Relaxed structures from a DFT study of interstitial H at the coincidence interface of NiAl(110) with Ta-terminated WC-type TaN(0001)

They can include metastable forms and reference structures, such as a clean host or a free molecule. Learned potentials proposed many of the starting structures, and made any amorphous part.

A periodic cell (Al78HN60Ni78Ta80), relaxed in r2SCAN with the first 66 atoms held:
297
Lattice="-8.5906 8.0993 0 -5.7271 -12.149 0 -0.0582 0.4346 23.472" pbc="T T T"
Ni -6.718 -8.091 0.208
Ni -8.602 -3.862 0.227
Ni -9.191 -7.837 0.317
Ni -6.102 -4.305 0.259
Ni -3.56 -4.176 0.258
Ni -12.082 -3.805 0.308
Ni -11.728 -0.152 0.332
Ni -0.564 -0.095 0.284
Ni -8.913 0.208 0.302
Ni -9.167 4.173 0.252
Ni -5.968 4.305 0.345
Al -4.942 -9.923 0.364
Al -4.818 -6.424 0.356
Al -10.448 -5.653 0.384
Al -2.179 -2.166 0.442
Al -10.343 -2.115 0.378
Al -7.555 -1.764 0.414
Al -1.997 1.885 0.4
Al -10.459 2.085 0.374
Al -7.443 2.376 0.408
Al -7.668 6.096 0.378
Al -4.993 -2.033 0.492
Ni -3.462 -0.178 0.512
Ni -6.156 0.343 0.475
Al -4.598 2.141 0.517
Al -7.687 -6.005 0.758
N -4.347 -6.405 20.047
N -5.057 -9.253 20.054
N -7.192 -7.238 20.104
N -9.377 -5.212 20.108
N -6.496 -4.389 20.088
N -3.619 -3.574 20.053
N -11.529 -3.186 20.069
N -8.662 -2.391 20.101
N -5.774 -1.571 20.094
N -2.891 -0.736 20.09
N -10.801 -0.348 20.075
N -7.946 0.446 20.101
N -5.075 1.257 20.11
N -2.199 2.089 20.079
N -10.095 2.502 20.054
N -7.24 3.281 20.074
N -4.354 4.089 20.077
N -9.35 5.323 20.077
N -6.504 6.116 20.08
N -8.64 8.171 20.066
Ta -6.258 -10.439 21.516
Ta -8.389 -8.433 21.543
Ta -5.473 -7.631 21.539
Ta -10.57 -6.49 21.504
Ta -4.807 -4.744 21.475
Ta -12.706 -4.4 21.525
Ta -6.971 -2.798 21.55
Ta -4.045 -1.955 21.532
Ta -12.017 -1.556 21.528
Ta -1.183 -1.141 21.531
Ta -9.159 -0.771 21.541
Ta -11.3 1.288 21.519
Ta -8.502 2.066 21.524
Ta -5.632 2.887 21.543
Ta -10.563 4.123 21.522
Ta -7.689 4.861 21.549
Ta -7.681 -5.612 21.599
Ta -9.924 -3.611 21.555
Ta -6.274 0.002 21.598
Ta -3.388 0.92 21.597
Ni -3.383 -6.1 2.348
Ni -11.929 -1.969 2.342
Ni -6.307 -10.108 2.407
Al -4.821 -8.114 2.394
Ni -11.888 -5.935 2.375
Al -13.411 -3.986 2.357
Al -4.814 -4.049 2.412
Al -1.972 -4.038 2.372
Al -10.448 -3.92 2.403
Ni -8.967 -1.923 2.431
Al -1.961 -0.008 2.427
Al -10.436 0.058 2.373
Ni -9.019 2.128 2.374
Al -7.606 4.183 2.376
Ni -9.126 6.116 2.38
Al -7.704 -8.067 2.473
Ni -6.171 -6.07 2.54
Al -7.591 -3.964 2.471
Ni -3.464 -2.007 2.511
Ni -6.23 -1.929 2.542
Al -7.608 0.135 2.451
Al -4.811 0.073 2.518
Ni -6.154 2.146 2.492
Ni -3.343 2.055 2.526
Al -4.759 4.156 2.454
Ni -9.136 -5.986 2.58
Al -4.791 -10.054 4.389
Ni -3.371 -3.961 4.424
Ni -11.945 -3.947 4.382
Al -10.486 -1.953 4.414
Al -1.927 -1.967 4.445
Ni -11.911 0.053 4.383
Ni -0.502 0.052 4.411
Al -10.5 2.096 4.393
Ni -9.071 4.131 4.37
Ni -6.202 4.113 4.448
Al -7.638 6.151 4.4
Al -7.657 -10.06 4.483
Ni -9.107 -8.017 4.52
Ni -6.23 -8.029 4.458
Al -10.545 -5.988 4.518
Al -7.656 -6.01 4.524
Al -4.753 -6.023 4.464
Ni -9.066 -3.988 4.482
Ni -6.22 -4.014 4.492
Al -7.647 -1.957 4.526
Al -4.822 -1.955 4.537
Ni -3.373 0.049 4.509
Ni -9.054 0.079 4.459
Ni -6.231 0.089 4.541
Al -7.644 2.114 4.47
Al -4.785 2.097 4.532
Ni -6.21 -10.01 6.431
Al -4.751 -8.011 6.423
Ni -3.335 -5.961 6.436
Al -13.392 -3.962 6.399
Ni -11.939 -1.956 6.409
Al -10.509 0.073 6.436
Al -10.493 4.135 6.419
Al -7.627 4.113 6.438
Ni -9.053 6.149 6.441
Al -7.653 -8.001 6.515
Ni -11.983 -5.977 6.503
Ni -6.202 -6.003 6.52
Al -10.53 -3.987 6.473
Al -7.656 -3.976 6.546
Al -4.811 -3.955 6.468
Ni -9.101 -1.975 6.516
Ni -3.337 -1.946 6.496
Al -7.673 0.067 6.545
Al -1.917 0.09 6.456
Ni -9.093 2.105 6.466
Ni -3.349 2.12 6.521
Ni -9.099 -6.001 6.57
Ni -6.242 -1.933 6.581
Al -4.782 0.078 6.56
Ni -6.223 2.071 6.555
Al -4.808 4.124 6.551
Ni -12.056 -3.998 8.426
Ni -3.386 -3.924 8.38
Al -13.379 -1.924 8.422
Ni -11.916 0.052 8.429
Ni -0.497 0.129 8.406
Ni -9.028 4.096 8.391
Al -7.61 -9.963 8.519
Ni -6.129 -7.951 8.462
Al -10.599 -6.045 8.548
Al -4.742 -5.944 8.498
Al -10.551 -2.013 8.504
Al -1.854 -1.906 8.483
Ni -9.178 0.029 8.534
Ni -3.249 0.12 8.531
Al -10.554 2.083 8.473
Al -7.679 6.107 8.53
Ni -9.053 -7.977 8.593
Al -7.621 -5.933 8.576
Ni -9.146 -3.993 8.559
Ni -6.167 -3.908 8.578
Al -7.697 -1.957 8.592
Al -4.736 -1.875 8.56
Ni -6.237 0.073 8.614
Al -7.71 2.027 8.552
Al -4.735 2.093 8.582
Ni -6.283 4.033 8.578
Al -10.526 4.151 10.194
Al -13.593 -4.015 10.443
Ni -12.039 -2.169 10.433
Ni -6.115 -9.779 10.472
Al -4.59 -7.945 10.457
Al -7.437 -7.781 10.528
Al -10.805 -4.159 10.495
Al -1.85 0.287 10.543
Ni -9.22 -5.879 10.587
Ni -5.983 -5.835 10.596
Ni -3.465 -5.764 10.622
Al -7.665 -4.015 10.575
Al -4.721 -3.617 10.564
Ni -6.369 -1.77 10.646
Al -10.595 -0.118 10.551
Al -4.649 -0.059 10.578
Al -7.829 0.208 10.589
Ni -6.048 1.901 10.612
Al -7.708 3.735 10.589
Al -4.802 4.123 10.557
Ni -9.168 -2.104 10.664
Ni -2.906 -1.817 10.713
Ni -9.597 2.046 10.748
Ni -3.207 2.274 10.662
Ni -8.978 5.877 10.698
Ni -6.443 5.981 10.694
H -8.921 -6.806 11.985
Ta -6.275 -10.526 12.829
Ta -11.98 -1.504 12.825
Ta -10.547 4.108 12.823
Ta -8.474 -8.499 12.938
Ta -5.63 -7.644 12.889
Ta -10.579 -6.401 12.905
Ta -7.663 -5.644 12.896
Ta -4.845 -4.867 12.919
Ta -12.635 -4.384 12.887
Ta -9.772 -3.561 12.893
Ta -6.977 -2.773 12.905
Ta -4.19 -1.996 12.869
Ta -1.243 -1.183 12.88
Ta -9.115 -0.717 12.909
Ta -6.276 0.065 12.899
Ta -3.423 0.842 12.894
Ta -11.252 1.285 12.876
Ta -8.324 2.089 12.882
Ta -5.559 2.903 12.908
Ta -7.665 4.973 12.948
N -5.072 -9.27 14.319
N -4.353 -6.44 14.348
N -3.649 -3.593 14.318
N -11.479 -3.163 14.332
N -2.93 -0.773 14.333
N -10.787 -0.34 14.343
N -2.215 2.063 14.341
N -10.053 2.481 14.317
N -9.355 5.329 14.338
N -8.636 8.149 14.331
N -7.232 -7.251 14.368
N -9.345 -5.204 14.352
N -6.505 -4.414 14.351
N -8.639 -2.358 14.36
N -5.797 -1.568 14.36
N -7.914 0.466 14.371
N -5.066 1.269 14.357
N -7.202 3.313 14.377
N -4.36 4.116 14.378
N -6.475 6.145 14.364
Ta -11.984 -1.56 15.748
Ta -10.553 4.107 15.74
Ta -6.256 -10.478 15.751
Ta -8.41 -8.455 15.788
Ta -5.544 -7.647 15.764
Ta -10.55 -6.416 15.787
Ta -7.693 -5.616 15.784
Ta -4.828 -4.808 15.767
Ta -12.697 -4.387 15.763
Ta -9.835 -3.58 15.773
Ta -6.976 -2.78 15.783
Ta -4.113 -1.973 15.764
Ta -1.25 -1.158 15.76
Ta -9.12 -0.747 15.78
Ta -6.259 0.057 15.785
Ta -3.397 0.859 15.775
Ta -11.268 1.273 15.758
Ta -8.404 2.088 15.774
Ta -5.543 2.892 15.788
Ta -7.69 4.922 15.785
N -5.065 -9.26 17.198
N -7.215 -7.233 17.222
N -4.35 -6.426 17.201
N -9.357 -5.208 17.225
N -6.504 -4.402 17.221
N -3.63 -3.585 17.198
N -11.507 -3.18 17.207
N -8.645 -2.374 17.224
N -5.781 -1.565 17.223
N -2.917 -0.752 17.213
N -10.793 -0.348 17.206
N -7.927 0.459 17.224
N -5.064 1.265 17.229
N -2.202 2.075 17.215
N -10.078 2.491 17.198
N -7.214 3.293 17.224
N -4.351 4.1 17.226
N -9.364 5.323 17.205
N -6.496 6.135 17.217
N -8.643 8.158 17.2
Ta -6.258 -10.467 18.643
Ta -5.543 -7.631 18.648
Ta -4.828 -4.797 18.637
Ta -12.703 -4.398 18.648
Ta -11.988 -1.561 18.644
Ta -11.272 1.276 18.641
Ta -10.554 4.115 18.637
Ta -8.407 -8.449 18.665
Ta -10.556 -6.428 18.66
Ta -7.692 -5.614 18.683
Ta -9.842 -3.591 18.666
Ta -6.98 -2.778 18.669
Ta -4.108 -1.959 18.656
Ta -1.245 -1.151 18.652
Ta -9.126 -0.758 18.664
Ta -6.26 0.051 18.68
Ta -3.395 0.867 18.674
Ta -8.412 2.076 18.656
Ta -5.547 2.88 18.671
Ta -7.694 4.916 18.658

A periodic cell (Al78HN60Ni78Ta80), relaxed in r2SCAN with the first 66 atoms held:
297
Lattice="-8.5906 8.0993 0 -5.7271 -12.149 0 -0.0582 0.4346 23.472" pbc="T T T"
Ni -6.718 -8.091 0.208
Ni -8.602 -3.862 0.227
Ni -9.191 -7.837 0.317
Ni -6.102 -4.305 0.259
Ni -3.56 -4.176 0.258
Ni -12.082 -3.805 0.308
Ni -11.728 -0.152 0.332
Ni -0.564 -0.095 0.284
Ni -8.913 0.208 0.302
Ni -9.167 4.173 0.252
Ni -5.968 4.305 0.345
Al -4.942 -9.923 0.364
Al -4.818 -6.424 0.356
Al -10.448 -5.653 0.384
Al -2.179 -2.166 0.442
Al -10.343 -2.115 0.378
Al -7.555 -1.764 0.414
Al -1.997 1.885 0.4
Al -10.459 2.085 0.374
Al -7.443 2.376 0.408
Al -7.668 6.096 0.378
Al -4.993 -2.033 0.492
Ni -3.462 -0.178 0.512
Ni -6.156 0.343 0.475
Al -4.598 2.141 0.517
Al -7.687 -6.005 0.758
N -4.347 -6.405 20.047
N -5.057 -9.253 20.054
N -7.192 -7.238 20.104
N -9.377 -5.212 20.108
N -6.496 -4.389 20.088
N -3.619 -3.574 20.053
N -11.529 -3.186 20.069
N -8.662 -2.391 20.101
N -5.774 -1.571 20.094
N -2.891 -0.736 20.09
N -10.801 -0.348 20.075
N -7.946 0.446 20.101
N -5.075 1.257 20.11
N -2.199 2.089 20.079
N -10.095 2.502 20.054
N -7.24 3.281 20.074
N -4.354 4.089 20.077
N -9.35 5.323 20.077
N -6.504 6.116 20.08
N -8.64 8.171 20.066
Ta -6.258 -10.439 21.516
Ta -8.389 -8.433 21.543
Ta -5.473 -7.631 21.539
Ta -10.57 -6.49 21.504
Ta -4.807 -4.744 21.475
Ta -12.706 -4.4 21.525
Ta -6.971 -2.798 21.55
Ta -4.045 -1.955 21.532
Ta -12.017 -1.556 21.528
Ta -1.183 -1.141 21.531
Ta -9.159 -0.771 21.541
Ta -11.3 1.288 21.519
Ta -8.502 2.066 21.524
Ta -5.632 2.887 21.543
Ta -10.563 4.123 21.522
Ta -7.689 4.861 21.549
Ta -7.681 -5.612 21.599
Ta -9.924 -3.611 21.555
Ta -6.274 0.002 21.598
Ta -3.388 0.92 21.597
Ni -3.382 -6.098 2.348
Ni -11.93 -1.969 2.34
Ni -6.307 -10.106 2.407
Al -4.82 -8.113 2.394
Ni -11.887 -5.935 2.375
Al -13.412 -3.986 2.354
Al -4.812 -4.047 2.414
Al -1.97 -4.038 2.374
Al -10.447 -3.919 2.4
Ni -8.965 -1.923 2.43
Al -1.959 -0.007 2.427
Al -10.436 0.058 2.373
Ni -9.019 2.127 2.376
Al -7.605 4.183 2.376
Ni -9.126 6.116 2.38
Al -7.703 -8.066 2.473
Ni -6.169 -6.068 2.54
Al -7.587 -3.963 2.47
Ni -3.462 -2.006 2.511
Ni -6.227 -1.927 2.543
Al -7.606 0.136 2.452
Al -4.808 0.074 2.518
Ni -6.152 2.146 2.492
Ni -3.341 2.057 2.526
Al -4.758 4.156 2.454
Ni -9.134 -5.985 2.579
Al -4.791 -10.053 4.388
Ni -3.368 -3.96 4.427
Ni -11.947 -3.947 4.374
Al -10.489 -1.95 4.408
Al -1.923 -1.967 4.446
Ni -11.914 0.055 4.386
Ni -0.498 0.052 4.412
Al -10.498 2.098 4.393
Ni -9.066 4.131 4.371
Ni -6.2 4.114 4.448
Al -7.634 6.151 4.401
Al -7.653 -10.059 4.484
Ni -9.105 -8.015 4.52
Ni -6.228 -8.028 4.457
Al -10.544 -5.987 4.515
Al -7.655 -6.007 4.523
Al -4.753 -6.02 4.466
Ni -9.065 -3.984 4.476
Ni -6.219 -4.012 4.497
Al -7.645 -1.955 4.523
Al -4.817 -1.954 4.539
Ni -9.054 0.079 4.459
Ni -6.227 0.09 4.541
Ni -3.368 0.051 4.511
Al -7.64 2.114 4.471
Al -4.782 2.098 4.532
Ni -6.202 -10.011 6.434
Al -4.754 -8.005 6.426
Ni -3.331 -5.956 6.435
Al -13.383 -3.962 6.4
Ni -11.942 -1.949 6.407
Al -10.51 0.079 6.437
Al -10.483 4.136 6.418
Al -7.617 4.112 6.442
Ni -9.043 6.148 6.443
Al -7.648 -8.002 6.511
Ni -11.973 -5.981 6.506
Ni -6.207 -5.998 6.521
Al -10.536 -3.983 6.455
Al -7.657 -3.972 6.547
Al -4.812 -3.951 6.476
Ni -9.107 -1.965 6.5
Ni -3.33 -1.946 6.498
Al -7.671 0.068 6.544
Al -1.911 0.088 6.458
Ni -9.086 2.106 6.465
Ni -3.343 2.118 6.522
Ni -9.105 -6.002 6.567
Ni -6.243 -1.933 6.578
Al -4.777 0.077 6.561
Ni -6.218 2.067 6.556
Al -4.805 4.121 6.551
Ni -12.036 -3.999 8.425
Ni -3.368 -3.925 8.376
Al -13.374 -1.92 8.434
Ni -11.92 0.068 8.432
Ni -0.481 0.127 8.403
Ni -9.014 4.096 8.391
Al -7.601 -9.969 8.518
Ni -6.137 -7.946 8.468
Al -4.74 -5.937 8.486
Ni -9.187 -3.997 8.523
Al -10.557 -2.002 8.495
Al -4.733 -1.88 8.55
Al -1.842 -1.905 8.486
Ni -9.177 0.033 8.536
Ni -3.243 0.115 8.536
Al -10.545 2.089 8.471
Al -7.664 6.105 8.533
Ni -9.045 -7.991 8.576
Al -10.583 -6.059 8.569
Al -7.634 -5.931 8.572
Ni -6.175 -3.899 8.611
Al -7.71 -1.953 8.577
Ni -6.235 0.064 8.615
Al -7.7 2.025 8.555
Al -4.728 2.085 8.584
Ni -6.264 4.028 8.594
Al -10.502 4.154 10.194
Al -13.577 -4.008 10.437
Ni -12.018 -2.185 10.441
Ni -6.127 -9.762 10.482
Al -4.596 -7.946 10.459
Al -7.46 -7.752 10.545
Al -10.783 -4.194 10.502
Al -7.793 -3.983 10.511
Al -10.603 -0.101 10.55
Al -1.834 0.284 10.542
Ni -5.988 -5.823 10.557
Ni -3.461 -5.77 10.609
Al -4.659 -3.604 10.557
Ni -6.372 -1.806 10.628
Al -4.649 -0.085 10.578
Al -7.824 0.203 10.589
Ni -6.026 1.89 10.619
Al -7.689 3.726 10.595
Al -4.755 4.119 10.579
Ni -9.182 -5.955 10.697
Ni -9.199 -2.077 10.656
Ni -2.885 -1.813 10.723
Ni -3.195 2.252 10.658
Ni -8.961 5.886 10.705
Ni -6.437 5.96 10.7
Ni -9.592 2.05 10.751
H -6.424 -4.596 11.81
Ta -6.282 -10.524 12.831
Ta -11.987 -1.507 12.824
Ta -10.547 4.108 12.825
Ta -8.497 -8.461 12.909
Ta -5.626 -7.642 12.893
Ta -10.557 -6.409 12.901
Ta -7.686 -5.667 12.888
Ta -4.818 -4.871 12.939
Ta -12.635 -4.392 12.884
Ta -9.775 -3.565 12.894
Ta -6.98 -2.776 12.901
Ta -4.19 -2 12.873
Ta -1.244 -1.18 12.883
Ta -9.117 -0.72 12.91
Ta -6.279 0.058 12.898
Ta -3.425 0.849 12.888
Ta -11.251 1.284 12.88
Ta -8.327 2.088 12.885
Ta -5.566 2.907 12.909
Ta -7.666 4.971 12.951
N -5.077 -9.269 14.319
N -9.347 -5.209 14.35
N -3.645 -3.594 14.325
N -11.48 -3.165 14.329
N -2.933 -0.771 14.329
N -10.787 -0.342 14.342
N -2.221 2.067 14.333
N -10.052 2.48 14.32
N -9.357 5.329 14.34
N -8.639 8.149 14.33
N -7.239 -7.249 14.362
N -4.348 -6.444 14.36
N -6.503 -4.412 14.365
N -8.638 -2.358 14.36
N -5.8 -1.569 14.359
N -7.916 0.465 14.371
N -5.069 1.27 14.354
N -7.206 3.313 14.38
N -4.364 4.119 14.375
N -6.479 6.143 14.368
Ta -6.26 -10.477 15.749
Ta -11.986 -1.562 15.748
Ta -10.552 4.106 15.743
Ta -8.412 -8.455 15.779
Ta -5.547 -7.648 15.765
Ta -10.552 -6.416 15.785
Ta -7.694 -5.616 15.783
Ta -4.828 -4.809 15.775
Ta -12.698 -4.387 15.762
Ta -9.835 -3.582 15.773
Ta -6.976 -2.781 15.784
Ta -4.114 -1.972 15.765
Ta -1.252 -1.157 15.761
Ta -9.121 -0.748 15.78
Ta -6.259 0.057 15.784
Ta -3.399 0.86 15.772
Ta -11.268 1.271 15.761
Ta -8.405 2.087 15.775
Ta -5.544 2.893 15.787
Ta -7.691 4.922 15.787
N -5.066 -9.26 17.197
N -7.217 -7.234 17.221
N -4.351 -6.428 17.203
N -9.357 -5.208 17.225
N -6.505 -4.403 17.222
N -3.63 -3.585 17.201
N -11.507 -3.18 17.206
N -8.645 -2.374 17.224
N -5.782 -1.565 17.223
N -2.918 -0.752 17.212
N -10.794 -0.35 17.207
N -7.928 0.458 17.225
N -5.065 1.266 17.228
N -2.203 2.076 17.212
N -10.078 2.49 17.2
N -7.214 3.293 17.225
N -4.352 4.1 17.225
N -9.365 5.323 17.206
N -6.497 6.135 17.218
N -8.644 8.159 17.2
Ta -6.259 -10.467 18.642
Ta -5.544 -7.632 18.648
Ta -4.829 -4.797 18.639
Ta -12.704 -4.398 18.648
Ta -11.988 -1.561 18.644
Ta -11.273 1.276 18.642
Ta -10.554 4.115 18.638
Ta -8.407 -8.449 18.663
Ta -10.556 -6.428 18.66
Ta -7.693 -5.614 18.683
Ta -9.842 -3.592 18.665
Ta -6.98 -2.778 18.67
Ta -4.109 -1.958 18.657
Ta -1.246 -1.15 18.652
Ta -9.126 -0.759 18.664
Ta -6.26 0.051 18.68
Ta -3.395 0.868 18.673
Ta -8.412 2.076 18.657
Ta -5.547 2.88 18.67
Ta -7.694 4.916 18.659

A periodic cell (Al78HN60Ni78Ta80), relaxed in r2SCAN with the first 66 atoms held:
297
Lattice="-8.5906 8.0993 0 -5.7271 -12.149 0 -0.0582 0.4346 23.472" pbc="T T T"
Ni -6.718 -8.091 0.208
Ni -8.602 -3.862 0.227
Ni -9.191 -7.837 0.317
Ni -6.102 -4.305 0.259
Ni -3.56 -4.176 0.258
Ni -12.082 -3.805 0.308
Ni -11.728 -0.152 0.332
Ni -0.564 -0.095 0.284
Ni -8.913 0.208 0.302
Ni -9.167 4.173 0.252
Ni -5.968 4.305 0.345
Al -4.942 -9.923 0.364
Al -4.818 -6.424 0.356
Al -10.448 -5.653 0.384
Al -2.179 -2.166 0.442
Al -10.343 -2.115 0.378
Al -7.555 -1.764 0.414
Al -1.997 1.885 0.4
Al -10.459 2.085 0.374
Al -7.443 2.376 0.408
Al -7.668 6.096 0.378
Al -4.993 -2.033 0.492
Ni -3.462 -0.178 0.512
Ni -6.156 0.343 0.475
Al -4.598 2.141 0.517
Al -7.687 -6.005 0.758
N -4.347 -6.405 20.047
N -5.057 -9.253 20.054
N -7.192 -7.238 20.104
N -9.377 -5.212 20.108
N -6.496 -4.389 20.088
N -3.619 -3.574 20.053
N -11.529 -3.186 20.069
N -8.662 -2.391 20.101
N -5.774 -1.571 20.094
N -2.891 -0.736 20.09
N -10.801 -0.348 20.075
N -7.946 0.446 20.101
N -5.075 1.257 20.11
N -2.199 2.089 20.079
N -10.095 2.502 20.054
N -7.24 3.281 20.074
N -4.354 4.089 20.077
N -9.35 5.323 20.077
N -6.504 6.116 20.08
N -8.64 8.171 20.066
Ta -6.258 -10.439 21.516
Ta -8.389 -8.433 21.543
Ta -5.473 -7.631 21.539
Ta -10.57 -6.49 21.504
Ta -4.807 -4.744 21.475
Ta -12.706 -4.4 21.525
Ta -6.971 -2.798 21.55
Ta -4.045 -1.955 21.532
Ta -12.017 -1.556 21.528
Ta -1.183 -1.141 21.531
Ta -9.159 -0.771 21.541
Ta -11.3 1.288 21.519
Ta -8.502 2.066 21.524
Ta -5.632 2.887 21.543
Ta -10.563 4.123 21.522
Ta -7.689 4.861 21.549
Ta -7.681 -5.612 21.599
Ta -9.924 -3.611 21.555
Ta -6.274 0.002 21.598
Ta -3.388 0.92 21.597
Ni -3.383 -6.099 2.348
Ni -11.928 -1.969 2.339
Ni -6.305 -10.108 2.407
Al -4.82 -8.114 2.393
Ni -11.886 -5.936 2.377
Al -13.409 -3.987 2.357
Al -4.813 -4.047 2.412
Al -1.971 -4.037 2.372
Al -10.446 -3.92 2.402
Ni -8.966 -1.923 2.43
Al -1.959 -0.007 2.429
Al -10.436 0.058 2.372
Ni -9.02 2.127 2.374
Al -7.606 4.183 2.376
Ni -9.125 6.117 2.381
Al -7.703 -8.067 2.473
Ni -6.17 -6.069 2.539
Al -7.59 -3.963 2.47
Ni -3.464 -2.006 2.511
Ni -6.229 -1.926 2.543
Al -7.607 0.136 2.451
Al -4.809 0.074 2.518
Ni -6.154 2.147 2.491
Ni -3.341 2.055 2.525
Al -4.758 4.156 2.454
Ni -9.135 -5.986 2.581
Ni -3.372 -3.96 4.422
Ni -11.94 -3.949 4.381
Al -13.375 -1.956 4.388
Al -10.486 -1.952 4.411
Al -1.927 -1.965 4.446
Ni -11.911 0.055 4.383
Ni -0.497 0.052 4.416
Al -10.501 2.098 4.393
Ni -9.072 4.132 4.37
Ni -6.201 4.114 4.447
Al -7.634 6.151 4.403
Al -7.651 -10.06 4.482
Ni -9.104 -8.018 4.519
Ni -6.225 -8.029 4.457
Al -10.542 -5.989 4.521
Al -7.654 -6.009 4.524
Al -4.753 -6.022 4.464
Ni -9.064 -3.986 4.481
Ni -6.22 -4.013 4.492
Al -7.646 -1.956 4.524
Al -4.821 -1.953 4.539
Ni -9.056 0.079 4.456
Ni -6.231 0.09 4.541
Ni -3.371 0.053 4.512
Al -7.645 2.115 4.468
Al -4.785 2.098 4.529
Ni -6.193 -10.015 6.428
Al -4.749 -8.011 6.425
Ni -3.337 -5.958 6.436
Al -13.379 -3.966 6.404
Ni -11.933 -1.957 6.412
Al -10.511 0.077 6.434
Al -10.496 4.138 6.417
Al -7.629 4.115 6.436
Ni -9.053 6.152 6.442
Al -7.645 -8.005 6.511
Ni -11.973 -5.985 6.512
Ni -6.202 -6.003 6.521
Al -10.524 -3.99 6.474
Al -7.657 -3.975 6.546
Al -4.814 -3.952 6.469
Ni -9.102 -1.967 6.505
Ni -3.339 -1.942 6.501
Al -7.675 0.069 6.542
Al -1.913 0.091 6.458
Ni -9.094 2.108 6.465
Ni -6.227 2.071 6.55
Ni -3.347 2.119 6.512
Al -4.806 4.122 6.55
Ni -9.095 -6.007 6.576
Ni -6.244 -1.93 6.583
Al -4.782 0.08 6.561
Ni -12.035 -4.008 8.437
Ni -3.39 -3.924 8.379
Al -13.363 -1.928 8.435
Ni -11.915 0.055 8.431
Ni -0.484 0.122 8.408
Ni -9.034 4.105 8.386
Al -7.581 -9.968 8.49
Ni -6.125 -7.95 8.467
Al -4.744 -5.942 8.498
Al -10.543 -2.016 8.502
Al -1.858 -1.901 8.485
Ni -9.18 0.031 8.525
Ni -3.247 0.132 8.54
Al -10.555 2.088 8.47
Al -7.676 6.11 8.528
Ni -9.044 -7.994 8.586
Al -10.578 -6.055 8.565
Al -7.622 -5.938 8.579
Ni -9.144 -4.003 8.562
Ni -6.174 -3.906 8.582
Al -7.701 -1.958 8.591
Al -4.738 -1.871 8.563
Ni -6.245 0.075 8.613
Al -7.719 2.032 8.551
Al -4.747 2.096 8.568
Ni -6.288 4.043 8.573
Al -10.528 4.158 10.192
Al -13.577 -4.003 10.444
Ni -12.001 -2.191 10.448
Ni -6.113 -9.763 10.482
Al -4.586 -7.94 10.459
Al -7.446 -7.753 10.546
Al -10.766 -4.202 10.503
Al -10.592 -0.115 10.549
Al -1.833 0.279 10.547
Ni -3.177 2.256 10.535
Ni -5.983 -5.808 10.599
Ni -3.461 -5.761 10.617
Al -7.687 -4.017 10.575
Al -4.722 -3.611 10.569
Ni -6.369 -1.766 10.646
Al -4.653 -0.05 10.577
Al -7.839 0.196 10.586
Ni -6.097 1.908 10.584
Al -7.718 3.752 10.585
Al -4.808 4.144 10.553
Ni -9.171 -5.969 10.699
Ni -9.172 -2.105 10.665
Ni -2.91 -1.811 10.719
Ni -9.59 2.053 10.74
Ni -8.986 5.895 10.689
Ni -6.46 5.985 10.693
H -3.893 2.458 12.071
Ta -6.265 -10.528 12.835
Ta -11.982 -1.507 12.829
Ta -10.552 4.107 12.822
Ta -8.46 -8.443 12.922
Ta -5.625 -7.645 12.889
Ta -10.555 -6.408 12.896
Ta -7.677 -5.666 12.882
Ta -4.845 -4.872 12.921
Ta -12.629 -4.388 12.888
Ta -9.772 -3.564 12.894
Ta -6.977 -2.776 12.903
Ta -4.189 -1.997 12.873
Ta -1.237 -1.184 12.884
Ta -9.116 -0.721 12.91
Ta -6.277 0.068 12.896
Ta -3.398 0.808 12.909
Ta -11.254 1.284 12.876
Ta -8.336 2.088 12.882
Ta -5.606 2.92 12.919
Ta -7.671 4.98 12.95
N -5.072 -9.272 14.323
N -9.345 -5.207 14.347
N -3.65 -3.594 14.32
N -11.478 -3.164 14.334
N -2.929 -0.775 14.335
N -10.787 -0.342 14.343
N -2.212 2.063 14.342
N -10.056 2.481 14.319
N -9.357 5.328 14.342
N -8.633 8.148 14.334
N -7.238 -7.249 14.359
N -4.353 -6.441 14.351
N -6.504 -4.413 14.352
N -8.638 -2.36 14.361
N -5.798 -1.567 14.358
N -7.916 0.465 14.369
N -5.067 1.27 14.356
N -7.206 3.314 14.377
N -4.365 4.121 14.373
N -6.477 6.145 14.367
Ta -10.554 4.106 15.741
Ta -6.258 -10.478 15.753
Ta -8.412 -8.454 15.782
Ta -5.546 -7.648 15.763
Ta -10.551 -6.415 15.784
Ta -7.694 -5.614 15.78
Ta -4.83 -4.808 15.768
Ta -12.696 -4.388 15.764
Ta -9.834 -3.581 15.773
Ta -6.976 -2.781 15.782
Ta -4.115 -1.974 15.765
Ta -11.984 -1.561 15.75
Ta -1.25 -1.159 15.763
Ta -9.12 -0.748 15.779
Ta -6.259 0.057 15.784
Ta -3.398 0.86 15.778
Ta -11.269 1.272 15.758
Ta -8.406 2.087 15.774
Ta -5.543 2.893 15.789
Ta -7.691 4.923 15.787
N -5.065 -9.26 17.199
N -7.216 -7.234 17.22
N -4.351 -6.427 17.201
N -9.356 -5.208 17.224
N -6.504 -4.403 17.22
N -3.631 -3.585 17.199
N -11.506 -3.18 17.208
N -8.645 -2.374 17.224
N -5.782 -1.565 17.222
N -2.918 -0.752 17.214
N -10.793 -0.349 17.207
N -7.928 0.459 17.224
N -5.064 1.266 17.229
N -2.203 2.077 17.213
N -10.078 2.49 17.199
N -7.214 3.293 17.224
N -4.351 4.1 17.225
N -9.365 5.322 17.206
N -6.496 6.135 17.218
N -8.643 8.158 17.202
Ta -6.258 -10.467 18.644
Ta -5.544 -7.631 18.648
Ta -4.829 -4.797 18.637
Ta -12.703 -4.398 18.649
Ta -11.988 -1.561 18.644
Ta -11.273 1.276 18.641
Ta -10.554 4.115 18.637
Ta -8.407 -8.448 18.664
Ta -10.556 -6.428 18.66
Ta -7.692 -5.614 18.682
Ta -9.841 -3.592 18.665
Ta -6.98 -2.778 18.669
Ta -4.109 -1.959 18.657
Ta -1.245 -1.151 18.653
Ta -9.126 -0.758 18.664
Ta -6.26 0.051 18.68
Ta -3.395 0.867 18.674
Ta -8.413 2.076 18.656
Ta -5.547 2.88 18.67
Ta -7.694 4.915 18.659
